Relaxed structures from a DFT study of O on an outer site of S in free-standing monolayer TiS3

They can include metastable forms and reference structures, such as a clean host or a free molecule. Learned potentials proposed many of the starting structures, and made any amorphous part.

A slab (OS143Ti48, charge +2), relaxed in r2SCAN+rVV10:
192
Lattice="20.407 0 0 0 20.027 0 0 0 22" pbc="T T F"
S 3.423 1.529 8.015
S 6.836 1.511 8.038
S 6.853 3.545 8.047
S 20.4 3.547 8.013
S 3.443 3.563 7.998
S 10.222 1.486 8.081
S 13.612 1.483 8.084
S 17.01 1.474 8.087
S 20.4 1.513 8.079
S 10.232 3.52 8.08
S 13.615 3.516 8.088
S 17 3.51 8.066
S 0.003 6.501 8.073
S 3.411 6.514 8.064
S 6.81 6.513 8.067
S 10.205 6.499 8.077
S 13.6 6.491 8.078
S 17.001 6.491 8.074
S -0.001 8.532 8.06
S 3.418 8.545 8.061
S 6.821 8.545 8.076
S 10.215 8.532 8.08
S 13.604 8.523 8.08
S 16.996 8.522 8.07
S 3.403 11.483 8.096
S 6.796 11.507 8.092
S 10.19 11.504 8.092
S 13.588 11.494 8.089
S 16.99 11.484 8.081
S 20.403 11.469 8.088
S 3.398 13.513 8.091
S 6.799 13.539 8.102
S 10.198 13.536 8.098
S 13.597 13.526 8.094
S 16.999 13.515 8.1
S 20.403 13.499 8.096
S 3.391 16.454 8.132
S 6.769 16.499 8.116
S 10.182 16.505 8.105
S 13.593 16.496 8.111
S 16.991 16.497 8.112
S 3.402 18.486 8.067
S 6.783 18.532 8.116
S 10.188 18.538 8.112
S 13.593 18.53 8.111
S 16.988 18.533 8.124
S 20.394 18.482 8.138
S 20.373 16.45 8.181
Ti 5.15 2.54 9.517
Ti 18.684 2.527 9.544
Ti 1.746 2.578 9.479
Ti 8.527 2.515 9.57
Ti 11.909 2.503 9.587
Ti 15.294 2.504 9.583
Ti 1.713 7.529 9.554
Ti 5.118 7.525 9.565
Ti 8.513 7.519 9.574
Ti 11.904 7.509 9.58
Ti 15.297 7.504 9.575
Ti 18.7 7.514 9.562
Ti 1.703 12.478 9.588
Ti 5.105 12.508 9.595
Ti 8.499 12.517 9.595
Ti 11.892 12.51 9.592
Ti 15.287 12.496 9.588
Ti 18.692 12.471 9.584
Ti 1.742 17.474 9.576
Ti 5.106 17.522 9.62
Ti 8.496 17.52 9.607
Ti 11.886 17.517 9.606
Ti 15.274 17.507 9.612
Ti 18.64 17.504 9.612
S 1.781 20.011 10.286
S 5.14 0.03 10.416
S 1.725 5.049 10.441
S 5.124 5.021 10.447
S 8.502 0.004 10.483
S 15.305 -0.002 10.478
S 8.52 5.008 10.466
S 11.911 4.998 10.478
S 15.307 4.992 10.476
S 18.697 5.031 10.462
S 1.707 9.999 10.479
S 5.107 10.012 10.483
S 8.504 10.018 10.483
S 11.9 10.01 10.483
S 15.296 9.998 10.48
S 18.697 9.988 10.477
S 18.682 14.948 10.524
S 1.701 14.975 10.525
S 5.085 15.031 10.516
S 8.49 15.031 10.5
S 11.892 15.023 10.496
S 15.293 15.006 10.502
S 11.907 20.024 10.494
S 18.808 19.965 10.561
S 3.421 2.55 11.27
S 6.801 2.515 11.325
S 17.041 2.488 11.339
S 0.024 2.741 11.295
S 0.007 7.508 11.333
S 3.41 7.508 11.334
S 6.811 7.514 11.343
S 17.004 7.497 11.343
S 10.207 2.498 11.357
S 13.616 2.493 11.361
S 10.207 7.508 11.352
S 13.605 7.5 11.351
S 20.401 12.445 11.36
S 3.402 12.498 11.365
S 6.797 12.521 11.369
S 10.196 12.519 11.366
S 13.593 12.508 11.363
S 16.99 12.481 11.361
S 20.332 17.15 11.438
S 6.765 17.542 11.386
S 10.185 17.529 11.381
S 13.597 17.522 11.385
S 17 17.51 11.395
S 3.309 17.577 11.422
Ti 0.415 0.602 12.013
Ti 6.791 0.019 12.236
Ti 3.431 0.134 12.16
Ti 3.424 5.025 12.224
Ti 6.819 5.02 12.231
Ti 10.211 5.01 12.249
Ti 17.007 5.017 12.242
Ti 0.023 5.083 12.25
Ti 16.981 20.019 12.192
Ti 13.606 5.004 12.252
Ti -0.001 9.968 12.251
Ti 3.408 9.99 12.255
Ti 6.807 10.01 12.257
Ti 10.202 10.01 12.257
Ti 13.596 9.999 12.255
Ti 16.994 9.978 12.252
Ti 20.394 14.811 12.334
Ti 16.966 14.932 12.281
Ti 3.404 14.968 12.295
Ti 6.8 15.019 12.277
Ti 10.191 15.017 12.27
Ti 13.579 14.999 12.27
Ti 10.19 20.022 12.267
Ti 13.585 20.016 12.266
O 1.865 0.586 13.087
S 0.085 18.399 13.094
S 18.734 0.914 13.746
S 8.491 1.032 13.738
S 15.298 1.033 13.713
S 5.085 1.089 13.703
S 1.722 3.935 13.668
S 5.107 4.015 13.738
S 8.504 3.995 13.739
S 18.734 3.981 13.7
S 5.119 6.045 13.711
S 8.509 6.027 13.74
S 11.91 6.022 13.748
S 15.308 6.026 13.738
S 1.705 8.924 13.711
S 18.703 8.941 13.735
S 5.097 11.026 13.742
S 15.307 11.01 13.745
S 4.925 19.09 13.73
S 11.894 1.018 13.753
S 11.912 3.99 13.752
S 15.328 3.995 13.755
S 1.735 5.967 13.801
S 18.704 6.011 13.777
S 5.106 8.994 13.765
S 8.502 8.992 13.753
S 11.897 8.987 13.753
S 15.295 8.978 13.759
S 1.692 10.953 13.786
S 8.502 11.025 13.757
S 11.906 11.02 13.756
S 18.703 10.97 13.755
S 1.752 13.865 13.786
S 18.664 13.865 13.826
S 5.119 14.003 13.796
S 8.498 14.003 13.768
S 11.883 13.993 13.767
S 15.266 13.972 13.79
S 1.674 15.894 13.832
S 18.667 15.893 13.792
S 5.089 16.037 13.765
S 8.495 16.036 13.772
S 11.893 16.026 13.768
S 15.288 16.006 13.759
S 8.442 19.026 13.762
S 11.91 19.011 13.776
S 15.39 19.031 13.783
S 18.652 18.919 14.002

A slab (OS143Ti48, charge +2, net moment 2 μB), relaxed in r2SCAN+rVV10:
192
Lattice="20.407 0 0 0 20.027 0 0 0 22" pbc="T T F"
S 3.425 1.52 8.011
S 6.841 1.505 8.033
S 6.856 3.539 8.042
S 20.404 3.537 8.011
S 3.444 3.554 7.998
S 0.002 1.504 8.075
S 10.228 1.482 8.074
S 13.619 1.478 8.078
S 17.019 1.467 8.081
S 10.236 3.515 8.072
S 13.621 3.51 8.081
S 17.006 3.501 8.061
S 0.009 6.498 8.067
S 3.418 6.511 8.059
S 6.817 6.511 8.063
S 10.211 6.498 8.071
S 13.606 6.488 8.072
S 17.007 6.487 8.068
S 0.006 8.529 8.058
S 3.423 8.542 8.058
S 6.827 8.543 8.07
S 10.222 8.53 8.074
S 13.611 8.521 8.075
S 17.004 8.519 8.065
S 3.403 11.486 8.098
S 6.795 11.51 8.094
S 10.189 11.506 8.092
S 13.587 11.495 8.088
S 16.989 11.484 8.082
S 20.403 11.473 8.087
S 3.397 13.517 8.092
S 6.798 13.542 8.1
S 10.198 13.538 8.097
S 13.598 13.527 8.093
S 17 13.515 8.099
S 20.403 13.504 8.1
S 3.389 16.458 8.131
S 6.766 16.5 8.117
S 10.181 16.505 8.102
S 13.593 16.497 8.107
S 16.991 16.497 8.109
S 3.392 18.488 8.064
S 6.773 18.53 8.114
S 10.183 18.536 8.108
S 13.593 18.528 8.107
S 16.995 18.53 8.116
S 20.394 18.482 8.13
S 20.372 16.452 8.163
Ti 5.151 2.533 9.514
Ti 18.692 2.517 9.543
Ti 1.748 2.566 9.484
Ti 8.53 2.51 9.563
Ti 11.916 2.498 9.58
Ti 15.304 2.496 9.577
Ti 1.719 7.524 9.551
Ti 5.123 7.522 9.56
Ti 8.519 7.518 9.568
Ti 11.911 7.507 9.573
Ti 15.306 7.5 9.569
Ti 18.707 7.509 9.557
Ti 1.702 12.483 9.589
Ti 5.102 12.514 9.596
Ti 8.497 12.522 9.594
Ti 11.892 12.514 9.59
Ti 15.289 12.498 9.587
Ti 18.693 12.474 9.585
Ti 1.731 17.475 9.583
Ti 5.089 17.525 9.624
Ti 8.486 17.521 9.607
Ti 11.885 17.516 9.603
Ti 15.281 17.507 9.609
Ti 18.648 17.503 9.613
S 1.778 20.008 10.302
S 5.142 0.034 10.422
S 1.733 5.046 10.44
S 5.133 5.021 10.446
S 8.504 0.006 10.487
S 8.528 5.009 10.466
S 11.917 4.998 10.477
S 15.311 4.991 10.473
S 18.703 5.03 10.459
S 1.71 9.997 10.478
S 5.112 10.011 10.484
S 8.508 10.017 10.486
S 11.902 10.008 10.485
S 15.297 9.995 10.48
S 18.7 9.985 10.476
S 18.677 14.946 10.526
S 1.701 14.973 10.53
S 5.084 15.027 10.523
S 8.488 15.026 10.506
S 11.888 15.017 10.501
S 15.289 15.001 10.506
S 11.908 20.024 10.497
S 15.306 20.023 10.479
S 18.808 19.968 10.569
S 3.433 2.547 11.269
S 6.812 2.515 11.317
S 10.214 2.498 11.345
S 17.038 2.488 11.335
S 0.024 2.734 11.293
S 0.012 7.505 11.328
S 3.418 7.506 11.328
S 6.819 7.514 11.333
S 10.213 7.508 11.34
S 13.608 7.499 11.341
S 17.008 7.495 11.335
S 13.618 2.492 11.351
S 20.401 12.442 11.36
S 3.404 12.495 11.364
S 6.8 12.519 11.365
S 10.197 12.516 11.36
S 13.592 12.504 11.358
S 16.988 12.477 11.358
S 20.338 17.151 11.43
S 6.775 17.541 11.383
S 10.187 17.527 11.374
S 13.592 17.52 11.378
S 16.988 17.507 11.394
S 3.324 17.577 11.427
Ti 0.42 0.599 12.039
Ti 6.793 0.015 12.238
Ti 3.433 0.126 12.166
Ti 3.43 5.019 12.22
Ti 6.825 5.015 12.225
Ti 10.219 5.006 12.243
Ti 13.616 5 12.246
Ti 17.016 5.012 12.237
Ti 0.03 5.075 12.245
Ti 0.002 9.967 12.247
Ti 16.999 9.978 12.248
Ti 16.984 20.019 12.193
Ti 3.409 9.989 12.252
Ti 6.808 10.01 12.254
Ti 10.205 10.01 12.254
Ti 13.601 9.998 12.252
Ti 20.393 14.814 12.332
Ti 16.968 14.936 12.283
Ti 3.399 14.971 12.301
Ti 6.795 15.023 12.28
Ti 10.189 15.02 12.271
Ti 13.58 15.002 12.271
Ti 10.193 20.019 12.265
Ti 13.589 20.013 12.265
O 1.875 0.59 13.103
S 0.087 18.397 13.105
S 8.495 1.03 13.739
S 15.298 1.033 13.714
S 5.092 1.085 13.708
S 1.728 3.929 13.664
S 5.116 4.011 13.733
S 8.512 3.993 13.733
S 11.919 3.987 13.745
S 18.74 3.978 13.696
S 5.128 6.042 13.706
S 8.518 6.025 13.733
S 11.917 6.019 13.741
S 15.314 6.024 13.73
S 1.708 8.921 13.708
S 18.704 8.94 13.732
S 8.506 8.992 13.75
S 11.9 8.986 13.749
S 5.1 11.024 13.74
S 15.31 11.009 13.741
S 4.931 19.087 13.734
S 18.734 0.923 13.759
S 11.896 1.015 13.752
S 15.334 3.993 13.75
S 1.742 5.961 13.796
S 18.71 6.008 13.772
S 5.109 8.992 13.761
S 15.298 8.977 13.756
S 1.695 10.951 13.782
S 8.506 11.024 13.754
S 11.91 11.018 13.753
S 18.707 10.969 13.751
S 1.752 13.865 13.791
S 18.66 13.869 13.829
S 5.122 14.003 13.8
S 8.498 14.004 13.77
S 11.881 13.994 13.767
S 15.261 13.974 13.792
S 1.666 15.894 13.838
S 18.669 15.896 13.793
S 5.083 16.036 13.774
S 8.492 16.037 13.776
S 11.891 16.026 13.771
S 15.288 16.006 13.762
S 8.447 19.025 13.763
S 11.913 19.009 13.775
S 15.39 19.032 13.784
S 18.654 18.925 14.002

A slab (OS143Ti48), relaxed in r2SCAN+rVV10:
192
Lattice="20.407 0 0 0 20.027 0 0 0 22" pbc="T T F"
S 3.41 1.484 8.111
S 6.813 1.477 8.15
S 20.399 1.484 8.111
S 3.41 3.519 8.125
S 20.399 3.519 8.125
S 3.416 16.477 8.118
S 6.819 16.494 8.147
S 16.99 16.494 8.147
S 20.392 16.477 8.118
S 3.416 18.512 8.102
S 6.814 18.529 8.149
S 16.995 18.529 8.149
S 20.393 18.512 8.102
S 10.207 1.474 8.171
S 13.602 1.473 8.171
S 16.996 1.477 8.15
S 6.814 3.512 8.151
S 10.208 3.508 8.169
S 13.601 3.508 8.169
S 16.995 3.512 8.152
S 0.002 6.484 8.177
S 3.4 6.483 8.177
S 6.798 6.483 8.177
S 10.202 6.482 8.174
S 13.607 6.482 8.174
S 17.011 6.483 8.178
S 0.001 8.517 8.181
S 3.401 8.517 8.181
S 6.799 8.517 8.179
S 10.203 8.516 8.175
S 13.606 8.516 8.175
S 17.01 8.517 8.179
S 0 11.479 8.176
S 3.402 11.479 8.176
S 6.802 11.486 8.174
S 10.204 11.488 8.174
S 13.605 11.488 8.174
S 17.007 11.486 8.173
S 0.001 13.513 8.17
S 3.401 13.513 8.17
S 6.799 13.52 8.175
S 10.203 13.523 8.173
S 13.606 13.522 8.172
S 17.01 13.52 8.175
S 10.21 16.497 8.17
S 13.599 16.497 8.17
S 10.208 18.532 8.167
S 13.601 18.532 8.167
Ti 1.701 2.491 9.606
Ti 5.1 2.49 9.634
Ti 18.709 2.49 9.634
Ti 1.701 17.503 9.594
Ti 5.103 17.511 9.632
Ti 18.706 17.511 9.632
Ti 8.503 2.491 9.664
Ti 11.904 2.491 9.673
Ti 15.306 2.491 9.664
Ti 1.701 7.496 9.679
Ti 5.097 7.496 9.681
Ti 8.501 7.498 9.675
Ti 11.905 7.499 9.674
Ti 15.308 7.498 9.675
Ti 18.712 7.496 9.681
Ti 1.701 12.501 9.673
Ti 5.099 12.503 9.676
Ti 8.502 12.505 9.673
Ti 11.904 12.507 9.673
Ti 15.307 12.505 9.673
Ti 18.71 12.503 9.676
Ti 8.505 17.514 9.663
Ti 11.904 17.517 9.673
Ti 15.304 17.514 9.663
S 1.701 19.98 10.44
S 1.701 4.984 10.547
S 1.701 15.009 10.538
S 5.103 15.016 10.548
S 18.706 15.016 10.548
S 5.092 20.023 10.522
S 18.716 20.024 10.522
S 5.099 4.987 10.555
S 8.503 4.993 10.562
S 11.904 4.995 10.566
S 15.305 4.993 10.563
S 18.709 4.987 10.555
S 1.701 9.999 10.575
S 5.099 10.001 10.574
S 8.501 10.002 10.569
S 11.905 10.003 10.568
S 15.308 10.002 10.569
S 18.71 10.001 10.574
S 8.504 15.013 10.56
S 11.904 15.013 10.565
S 15.305 15.013 10.56
S 8.497 20.017 10.559
S 11.904 20.018 10.57
S 15.312 20.017 10.559
S 0.014 2.475 11.386
S 3.388 2.475 11.385
S 6.788 2.488 11.419
S 10.199 2.491 11.437
S 13.609 2.491 11.437
S 17.021 2.488 11.42
S 6.801 7.495 11.443
S 10.203 7.498 11.441
S 13.606 7.498 11.441
S 17.008 7.495 11.443
S 0.006 12.514 11.445
S 3.396 12.514 11.445
S 6.801 12.508 11.439
S 10.203 12.508 11.44
S 13.606 12.508 11.44
S 17.008 12.508 11.439
S 0.013 17.525 11.381
S 3.389 17.526 11.38
S 6.789 17.519 11.415
S 10.199 17.518 11.436
S 13.609 17.518 11.436
S 17.02 17.519 11.416
S 0.007 7.485 11.451
S 3.395 7.485 11.451
Ti 6.771 0.003 12.308
Ti 17.038 0.003 12.308
Ti 0.008 4.954 12.322
Ti 3.394 4.954 12.322
Ti 6.798 4.986 12.324
Ti 10.202 4.996 12.331
Ti 13.607 4.996 12.331
Ti 17.011 4.986 12.325
Ti 0.002 10 12.341
Ti 3.4 10 12.341
Ti 6.801 10.002 12.338
Ti 10.204 10.003 12.335
Ti 13.605 10.003 12.335
Ti 17.008 10.002 12.338
Ti 0.003 15.037 12.308
Ti 3.399 15.037 12.308
Ti 6.799 15.02 12.321
Ti 10.202 15.014 12.331
Ti 13.607 15.014 12.331
Ti 17.01 15.02 12.321
Ti 0.057 20.014 12.26
Ti 3.345 20.014 12.26
Ti 10.194 20.025 12.332
Ti 13.615 20.025 12.332
O 1.701 0.79 13.246
S 1.701 16.137 13.732
S 4.974 1.001 13.802
S 8.455 1.011 13.825
S 11.904 1.01 13.836
S 15.353 1.011 13.826
S 18.834 1.001 13.802
S 1.701 3.861 13.773
S 5.111 3.955 13.825
S 8.506 3.973 13.826
S 11.904 3.978 13.83
S 15.302 3.973 13.827
S 18.698 3.955 13.825
S 5.086 5.989 13.818
S 8.492 6.007 13.83
S 11.905 6.012 13.833
S 15.317 6.008 13.83
S 18.723 5.989 13.818
S 1.701 8.986 13.845
S 5.104 8.981 13.837
S 8.505 8.986 13.836
S 11.904 8.986 13.835
S 15.304 8.986 13.836
S 18.705 8.981 13.838
S 1.701 11.024 13.835
S 5.102 11.016 13.843
S 8.503 11.02 13.836
S 11.905 11.021 13.835
S 15.306 11.02 13.836
S 18.707 11.016 13.843
S 5.095 14.004 13.804
S 8.495 14 13.825
S 11.905 13.996 13.83
S 15.313 14 13.825
S 18.714 14.004 13.804
S 5.093 16.039 13.827
S 8.498 16.034 13.827
S 11.904 16.031 13.832
S 15.311 16.034 13.827
S 18.716 16.039 13.827
S 5.075 18.999 13.768
S 8.482 19.005 13.811
S 11.904 19.003 13.825
S 15.326 19.005 13.812
S 18.733 18.999 13.768
S 1.701 5.901 13.865
S 1.701 14.101 13.875
S 1.701 19.258 13.898

A slab (OS143Ti48, charge +1, net moment 1 μB), relaxed in r2SCAN+rVV10:
192
Lattice="20.407 0 0 0 20.027 0 0 0 22" pbc="T T F"
S 3.4 1.514 7.929
S 6.826 1.506 7.934
S 3.417 3.549 7.908
S 6.838 3.541 7.944
S 20.381 3.525 7.931
S 10.218 1.485 7.982
S 13.612 1.475 8.007
S 17.001 1.471 8.007
S 20.385 1.491 8.013
S 10.225 3.52 7.98
S 13.615 3.509 8.003
S 16.99 3.508 8
S -0.001 6.488 7.982
S 3.41 6.502 7.966
S 6.812 6.507 7.968
S 10.209 6.499 7.979
S 13.603 6.49 7.985
S 17 6.491 7.978
S 3.412 8.534 7.962
S 6.817 8.54 7.975
S 10.215 8.532 7.982
S 13.605 8.524 7.985
S 16.997 8.524 7.981
S 20.402 8.521 7.962
S 3.414 11.473 7.988
S 6.812 11.501 7.99
S 10.207 11.504 7.999
S 13.6 11.501 8
S 16.995 11.492 7.987
S 20.405 11.464 7.989
S 0.002 13.497 7.99
S 3.409 13.505 7.985
S 6.809 13.534 8
S 10.208 13.537 8.003
S 13.606 13.535 8.006
S 17.004 13.526 8.009
S 3.41 16.451 7.995
S 6.79 16.495 8.007
S 10.2 16.501 8.011
S 13.613 16.505 8.036
S 16.992 16.515 8.037
S 3.42 18.486 7.956
S 6.795 18.528 8.01
S 10.199 18.536 8.01
S 13.611 18.538 8.038
S 20.397 18.484 8.03
S 20.365 16.45 8.072
S 16.992 18.552 8.069
Ti 5.134 2.531 9.416
Ti 1.725 2.557 9.407
Ti 1.747 17.458 9.448
Ti 8.518 2.512 9.467
Ti 11.906 2.501 9.494
Ti 15.297 2.493 9.514
Ti 18.673 2.512 9.479
Ti 1.709 7.518 9.459
Ti 5.114 7.517 9.466
Ti 8.512 7.517 9.476
Ti 11.906 7.51 9.485
Ti 15.3 7.505 9.484
Ti 18.699 7.509 9.473
Ti 1.711 12.474 9.482
Ti 5.112 12.501 9.491
Ti 8.508 12.516 9.498
Ti 11.904 12.516 9.503
Ti 15.299 12.506 9.501
Ti 18.7 12.479 9.49
Ti 5.107 17.513 9.507
Ti 8.502 17.518 9.505
Ti 11.895 17.52 9.517
Ti 18.657 17.519 9.535
Ti 15.29 17.521 9.555
S 1.765 19.977 10.223
S 5.132 0.025 10.314
S 1.714 5.039 10.349
S 5.116 5.017 10.346
S 8.489 0.004 10.378
S 11.881 -0.001 10.397
S 15.302 0.002 10.431
S 8.513 5.009 10.364
S 11.907 5.003 10.381
S 15.303 4.998 10.388
S 18.69 5.029 10.374
S 1.709 9.992 10.377
S 5.111 10.005 10.38
S 8.509 10.016 10.384
S 11.905 10.012 10.388
S 15.301 10.004 10.386
S 18.701 9.989 10.381
S 1.721 14.948 10.398
S 5.1 15.019 10.403
S 8.503 15.025 10.4
S 11.905 15.023 10.408
S 15.308 15.017 10.422
S 18.694 14.953 10.422
S 18.782 19.978 10.493
S 3.419 2.541 11.172
S 6.792 2.513 11.219
S 0.002 2.715 11.215
S 0.007 7.506 11.238
S 3.409 7.502 11.235
S 6.809 7.511 11.241
S 10.194 2.504 11.254
S 13.6 2.502 11.274
S 17.027 2.494 11.277
S 10.205 7.509 11.252
S 13.604 7.504 11.256
S 17.002 7.502 11.25
S 0.005 12.446 11.256
S 3.412 12.487 11.258
S 6.805 12.515 11.265
S 10.204 12.518 11.271
S 13.603 12.512 11.273
S 17.001 12.487 11.268
S 0 17.176 11.305
S 6.773 17.534 11.274
S 10.186 17.527 11.281
S 13.593 17.523 11.301
S 17.032 17.514 11.336
S 3.332 17.551 11.292
Ti 0.414 0.559 12.007
Ti 6.777 0.013 12.125
Ti 3.412 0.117 12.064
Ti 3.414 5.013 12.122
Ti 6.81 5.014 12.125
Ti 10.204 5.01 12.145
Ti 0.003 9.972 12.15
Ti 3.409 9.986 12.15
Ti 10.175 0.005 12.16
Ti 13.571 0.017 12.169
Ti 17.004 0.003 12.206
Ti 13.602 5.008 12.157
Ti 17.004 5.014 12.156
Ti 0.012 5.067 12.156
Ti 6.809 10.007 12.153
Ti 10.206 10.011 12.157
Ti 13.603 10.004 12.159
Ti 17.001 9.988 12.155
Ti 0.008 14.83 12.212
Ti 3.41 14.967 12.177
Ti 6.806 15.018 12.168
Ti 10.202 15.021 12.173
Ti 13.599 15.012 12.184
Ti 16.999 14.961 12.197
S 0.175 18.366 12.93
O 1.904 0.663 13.018
S 8.491 1.03 13.638
S 5.101 1.07 13.605
S 1.715 3.923 13.572
S 5.1 4.003 13.633
S 8.494 3.992 13.635
S 18.714 4.005 13.65
S 5.115 6.035 13.609
S 8.502 6.025 13.636
S 11.903 6.026 13.65
S 1.707 8.924 13.61
S 5.101 11.022 13.64
S 18.714 10.99 13.648
S 4.9 19.074 13.628
S 11.895 1.026 13.67
S 15.324 1.02 13.697
S 18.836 0.951 13.669
S 11.895 3.993 13.652
S 15.302 3.988 13.652
S 1.732 5.956 13.701
S 15.309 6.021 13.658
S 18.711 6.038 13.655
S 5.108 8.989 13.661
S 8.505 8.991 13.652
S 11.901 8.99 13.656
S 15.299 8.979 13.655
S 18.705 8.96 13.651
S 1.701 10.955 13.683
S 8.504 11.024 13.656
S 11.908 11.023 13.658
S 15.313 11.011 13.657
S 1.763 13.873 13.676
S 18.672 13.901 13.718
S 5.123 14.001 13.682
S 8.499 14.004 13.666
S 11.887 13.998 13.673
S 15.275 13.977 13.689
S 1.692 15.91 13.699
S 18.732 15.932 13.686
S 5.101 16.035 13.655
S 8.507 16.038 13.671
S 11.912 16.032 13.682
S 15.326 16.011 13.689
S 8.399 19.026 13.656
S 11.823 19.021 13.668
S 15.172 19.022 13.678
S 18.275 19.086 14.092

A slab (OS143Ti48, charge +1, net moment 1 μB), relaxed in r2SCAN+rVV10:
192
Lattice="20.407 0 0 0 20.027 0 0 0 22" pbc="T T F"
S 3.409 1.482 8.112
S 6.811 1.476 8.148
S 16.997 1.477 8.147
S 20.399 1.482 8.112
S 3.407 3.516 8.129
S 6.811 3.51 8.15
S 16.997 3.51 8.15
S 20.402 3.516 8.129
S 3.413 16.477 8.119
S 6.814 16.495 8.146
S 16.993 16.494 8.145
S 20.393 16.477 8.12
S 3.414 18.511 8.104
S 6.81 18.528 8.147
S 16.997 18.527 8.145
S 20.395 18.511 8.103
S 10.206 1.474 8.166
S 13.603 1.474 8.166
S 10.206 3.507 8.165
S 13.602 3.507 8.165
S 0.004 6.482 8.172
S 3.4 6.482 8.171
S 6.797 6.481 8.172
S 10.202 6.482 8.167
S 13.608 6.482 8.167
S 17.013 6.481 8.172
S 0.002 8.514 8.176
S 3.4 8.515 8.176
S 6.798 8.514 8.172
S 10.203 8.515 8.167
S 13.608 8.515 8.168
S 17.012 8.514 8.173
S 0.001 11.479 8.172
S 3.401 11.479 8.172
S 6.8 11.486 8.168
S 10.203 11.488 8.166
S 13.606 11.488 8.165
S 17.009 11.485 8.168
S 0.002 13.512 8.163
S 3.4 13.512 8.164
S 6.798 13.518 8.167
S 10.202 13.521 8.163
S 13.607 13.521 8.164
S 17.012 13.518 8.167
S 10.207 16.499 8.164
S 13.599 16.498 8.163
S 10.205 18.532 8.163
S 13.602 18.531 8.162
Ti 1.701 2.487 9.608
Ti 5.1 2.488 9.632
Ti 18.709 2.488 9.631
Ti 1.7 17.502 9.593
Ti 5.101 17.511 9.63
Ti 18.706 17.511 9.629
Ti 8.501 2.49 9.659
Ti 11.904 2.49 9.666
Ti 15.307 2.49 9.658
Ti 1.702 7.494 9.673
Ti 5.097 7.494 9.674
Ti 8.501 7.497 9.666
Ti 11.905 7.498 9.664
Ti 15.309 7.497 9.666
Ti 18.713 7.494 9.674
Ti 1.701 12.501 9.666
Ti 5.098 12.503 9.668
Ti 8.502 12.505 9.663
Ti 11.905 12.506 9.662
Ti 15.307 12.505 9.663
Ti 18.711 12.503 9.668
Ti 8.502 17.515 9.657
Ti 11.903 17.516 9.664
Ti 15.305 17.514 9.656
S 1.7 19.979 10.447
S 1.7 15.008 10.54
S 5.101 15.014 10.549
S 18.706 15.014 10.549
S 5.089 20.022 10.527
S 18.719 20.02 10.526
S 1.701 4.982 10.55
S 5.099 4.987 10.556
S 8.503 4.993 10.561
S 11.905 4.994 10.564
S 15.307 4.993 10.561
S 18.711 4.986 10.557
S 1.702 9.998 10.573
S 5.099 10 10.572
S 8.501 10.002 10.566
S 11.905 10.003 10.564
S 15.308 10.001 10.566
S 18.711 9.999 10.572
S 8.503 15.012 10.558
S 11.904 15.012 10.561
S 15.305 15.012 10.558
S 8.494 20.016 10.561
S 11.904 20.017 10.569
S 15.313 20.016 10.559
S 0.012 2.474 11.384
S 3.39 2.474 11.384
S 6.789 2.488 11.414
S 10.2 2.49 11.429
S 13.609 2.49 11.429
S 17.02 2.487 11.414
S 0.008 7.484 11.443
S 3.396 7.484 11.443
S 6.801 7.495 11.434
S 10.204 7.498 11.431
S 13.606 7.498 11.431
S 17.009 7.494 11.434
S 0.006 12.512 11.437
S 3.396 12.513 11.437
S 6.801 12.507 11.43
S 10.203 12.507 11.428
S 13.606 12.507 11.428
S 17.008 12.507 11.43
S 0.011 17.524 11.379
S 3.389 17.523 11.379
S 6.79 17.519 11.411
S 10.199 17.517 11.427
S 13.609 17.517 11.427
S 17.018 17.518 11.409
Ti 6.769 0.002 12.311
Ti 17.038 0.001 12.309
Ti 0.008 4.952 12.324
Ti 3.394 4.952 12.324
Ti 6.798 4.986 12.324
Ti 10.203 4.996 12.329
Ti 13.607 4.996 12.329
Ti 17.011 4.986 12.324
Ti 0.002 9.998 12.338
Ti 3.401 9.998 12.338
Ti 6.802 10.001 12.334
Ti 10.204 10.003 12.33
Ti 13.606 10.003 12.33
Ti 17.008 10 12.334
Ti 0.002 15.034 12.31
Ti 3.399 15.034 12.31
Ti 6.799 15.018 12.319
Ti 10.202 15.013 12.326
Ti 13.606 15.012 12.326
Ti 17.009 15.017 12.319
Ti 0.057 20.014 12.265
Ti 3.342 20.013 12.266
Ti 10.193 20.024 12.331
Ti 13.615 20.023 12.33
O 1.7 0.79 13.253
S 1.701 16.131 13.734
S 4.975 1 13.805
S 8.458 1.01 13.824
S 11.904 1.008 13.831
S 15.351 1.009 13.823
S 18.83 0.999 13.804
S 1.702 3.861 13.775
S 5.114 3.955 13.823
S 8.508 3.974 13.822
S 11.905 3.979 13.824
S 15.302 3.974 13.822
S 18.697 3.955 13.824
S 5.087 5.988 13.817
S 8.494 6.007 13.825
S 11.905 6.012 13.828
S 15.316 6.007 13.825
S 18.722 5.989 13.816
S 1.702 8.985 13.839
S 5.105 8.981 13.832
S 8.506 8.987 13.83
S 11.905 8.987 13.828
S 15.304 8.986 13.83
S 18.705 8.982 13.833
S 1.701 11.021 13.829
S 5.103 11.015 13.836
S 8.504 11.02 13.828
S 11.905 11.02 13.827
S 15.306 11.02 13.828
S 18.707 11.015 13.836
S 5.095 14.003 13.803
S 8.496 13.999 13.821
S 11.904 13.996 13.823
S 15.311 13.999 13.821
S 18.713 14.003 13.803
S 5.096 16.036 13.823
S 8.499 16.033 13.82
S 11.904 16.029 13.824
S 15.309 16.032 13.82
S 18.712 16.036 13.823
S 5.072 18.998 13.771
S 8.482 19.004 13.81
S 11.904 19.003 13.821
S 15.326 19.004 13.809
S 18.733 18.997 13.769
S 1.701 5.901 13.865
S 1.7 14.097 13.874
S 1.699 19.255 13.897
